Relaxed surfaces of Rh2CoGa (Fm-3m)

Miller indices refer to the conventional cell with roughly a = 6.0 Å. A slab's termination, or an adsorbate's site, needn't be the most stable one. Unless it was free, the lattice is the bulk crystal's, which may come from another functional.

A (110) slab (5 Co, 5 Ga and 10 Rh atoms, net moment 15.5 μB), relaxed in r2SCAN:
20
Lattice="4.2005 0 0 0 5.9404 0 0 0 22.741" pbc="T T F"
Co 0 0 7.15
Ga 0 2.97 7.069
Rh 2.1 1.471 7.253
Rh 2.1 4.47 7.253
Ga 2.1 0 9.301
Rh 0 1.493 9.257
Co 2.1 2.97 9.253
Rh 0 4.447 9.257
Co 0 0 11.37
Rh 2.1 1.498 11.37
Ga 0 2.97 11.37
Rh 2.1 4.442 11.37
Ga 2.1 0 13.44
Rh 0 1.493 13.484
Co 2.1 2.97 13.488
Rh 0 4.447 13.484
Rh 2.1 1.471 15.488
Rh 2.1 4.47 15.488
Co 0 0 15.591
Ga 0 2.97 15.672

A (110) slab with O added as an adsorbate (10 Co, 10 Ga, 1 O and 20 Rh atoms, net moment 31.7 μB), relaxed in r2SCAN with the first 24 atoms held:
41
Lattice="4.2005 5.9404 0 -4.2005 5.9404 0 0 0 22.741" pbc="T T F"
Ga 0 2.97 5.819
Ga 0 8.911 5.819
Co 0 0 5.9
Co 0 5.94 5.9
Rh -2.1 4.47 6.003
Rh 2.1 4.47 6.003
Rh -2.1 7.411 6.003
Rh 2.1 7.411 6.003
Rh 0 1.493 8.007
Co -2.1 2.97 8.003
Co 2.1 2.97 8.003
Rh 0 4.447 8.007
Rh 0 7.433 8.007
Rh 0 10.388 8.007
Ga -2.1 5.94 8.051
Ga 2.1 5.94 8.051
Co 0 0 10.12
Ga 0 2.97 10.12
Rh -2.1 4.442 10.12
Rh 2.1 4.442 10.12
Co 0 5.94 10.12
Rh -2.1 7.438 10.12
Rh 2.1 7.438 10.12
Ga 0 8.911 10.12
Rh 0.002 1.501 12.238
Rh 0.006 4.442 12.227
Ga -2.093 5.947 12.177
Ga 2.097 5.954 12.188
Rh 0.011 7.44 12.234
Co -2.094 8.907 12.229
Co 2.099 8.902 12.243
Rh 0.007 10.413 12.243
Rh -2.094 4.497 14.223
Rh 2.149 4.464 14.222
Rh -1.994 7.408 14.228
Co 0.048 5.916 14.339
Rh 2.059 7.409 14.272
Ga 0.039 8.923 14.414
Ga 0.067 3.08 14.478
Co -4.177 5.923 14.453
O -0.377 1.48 15.457
